Relaxed crystal structures

Al8SiO14 (Pmc21), relaxed in r2SCAN+rVV10:
{"group": "Pmc2_1", "cell": {"a": 2.936, "b": 7.657, "c": 22.919}, "sites": [["Al", "2a", 0, -0.0048, 0], ["Al", "2a", 0, 0.0602, 0.1308], ["Al", "2a", 0, 0.1073, 0.7967], ["Al", "2a", 0, 0.4443, 0.6989], ["Al", "2a", 0, 0.4875, 0.8258], ["Al", "2b", 0.5, 0.2721, 0.5857], ["Al", "2b", 0.5, 0.2271, 0.2446], ["Al", "2b", 0.5, 0.2477, 0.9114], ["Si", "2a", 0, 0.3736, 0.0301], ["O", "2a", 0, 0.1631, 0.8713], ["O", "2a", 0, 0.1549, 0.1969], ["O", "2a", 0, 0.206, 0.5348], ["O", "2a", 0, 0.1789, 0.0601], ["O", "2a", 0, 0.3234, 0.7662], ["O", "2a", 0, 0.3471, 0.6297], ["O", "2a", 0, 0.3132, 0.2902], ["O", "2a", 0, 0.3442, 0.9611], ["O", "2b", 0.5, 0.0031, 0.2799], ["O", "2b", 0.5, 0.0551, 0.6196], ["O", "2b", 0.5, 0.0487, 0.9641], ["O", "2b", 0.5, 0.4523, 0.8662], ["O", "2b", 0.5, 0.4374, 0.2008], ["O", "2b", 0.5, 0.47, 0.0482]]}

Al2SiO5 (P-1), relaxed in r2SCAN+rVV10:
{"group": "P-1", "cell": {"a": 5.56, "b": 7.109, "c": 7.836, "alpha": 74.01, "beta": 90.02, "gamma": 78.89}, "sites": [["Al", "2i", 0.042, 0.3248, 0.296], ["Al", "2i", 0.1405, 0.9005, 0.3864], ["Al", "2i", 0.3357, 0.1115, 0.083], ["Al", "2i", 0.4504, 0.7029, 0.6988], ["Si", "2i", 0.2065, 0.7035, 0.065], ["Si", "2i", 0.3106, 0.2913, 0.6683], ["O", "2i", 0.0348, 0.292, 0.0534], ["O", "2i", 0.0703, 0.2832, 0.5543], ["O", "2i", 0.1395, 0.879, 0.6311], ["O", "2i", 0.1661, 0.8921, 0.152], ["O", "2i", 0.256, 0.4985, 0.2318], ["O", "2i", 0.2558, 0.5008, 0.7259], ["O", "2i", 0.3198, 0.1219, 0.3158], ["O", "2i", 0.3708, 0.1087, 0.853], ["O", "2i", 0.4361, 0.7159, 0.9358], ["O", "2i", 0.4542, 0.7241, 0.4545]]}

SiO2 (C2/c), relaxed in r2SCAN+rVV10:
{"group": "C2/c", "cell": {"a": 7.107, "b": 12.363, "c": 7.093, "beta": 119.29}, "sites": [["Si", "8f", 0.1827, 0.1409, 0.0719], ["Si", "8f", 0.2154, 0.4077, 0.4575], ["O", "4c", 0.25, 0.25, 0], ["O", "4e", 0, 0.3635, 0.25], ["O", "8f", 0.0756, 0.1238, 0.5648], ["O", "8f", 0.2034, 0.4618, 0.9746], ["O", "8f", 0.2375, 0.3526, 0.6728]]}

Al10Si2O19 (Pm), relaxed in r2SCAN+rVV10:
{"group": "Pm", "cell": {"a": 7.429, "b": 2.895, "c": 15.977, "beta": 90.61}, "sites": [["Al", "1a", 0, 0, 0], ["Al", "1a", 0.0004, 0, 0.4764], ["Al", "1a", 0.0978, 0, 0.2971], ["Al", "1a", 0.1932, 0, 0.7316], ["Al", "1a", 0.5889, 0, 0.0202], ["Al", "1a", 0.6996, 0, 0.3165], ["Al", "1b", 0.3175, 0.5, 0.8973], ["Al", "1b", 0.3693, 0.5, 0.4125], ["Al", "1b", 0.8458, 0.5, 0.1589], ["Al", "1b", 0.8575, 0.5, 0.6401], ["Si", "1a", 0.4906, 0, 0.5826], ["Si", "1a", 0.694, 0, 0.845], ["O", "1a", 0.182, 0, 0.9325], ["O", "1a", 0.2313, 0, 0.4582], ["O", "1a", 0.3407, 0, 0.6501], ["O", "1a", 0.4789, 0, 0.8569], ["O", "1a", 0.5179, 0, 0.385], ["O", "1a", 0.6901, 0, 0.6267], ["O", "1a", 0.7129, 0, 0.1102], ["O", "1a", 0.7808, 0, 0.9404], ["O", "1a", 0.9131, 0, 0.3731], ["O", "1a", 0.9815, 0, 0.6824], ["O", "1a", 0.98, 0, 0.2037], ["O", "1b", 0.2119, 0.5, 0.7913], ["O", "1b", 0.2246, 0.5, 0.3152], ["O", "1b", 0.4692, 0.5, 0.9962], ["O", "1b", 0.4897, 0.5, 0.5292], ["O", "1b", 0.6987, 0.5, 0.2565], ["O", "1b", 0.7507, 0.5, 0.8003], ["O", "1b", 0.9343, 0.5, 0.5315], ["O", "1b", 0.9918, 0.5, 0.0578]]}

Al2SiO5 (Pnma), relaxed in r2SCAN+rVV10:
{"group": "Pbnm", "cell": {"a": 7.484, "b": 7.654, "c": 5.763}, "sites": [["Al", "4a", 0, 0, 0], ["Al", "4c", 0.1422, 0.3444, 0.25], ["Si", "4c", 0.1541, 0.3398, 0.75], ["O", "4c", 0.361, 0.4081, 0.75], ["O", "4c", 0.3568, 0.4328, 0.25], ["O", "4c", 0.4759, 0.0023, 0.75], ["O", "8d", 0.1264, 0.2218, 0.5144]]}
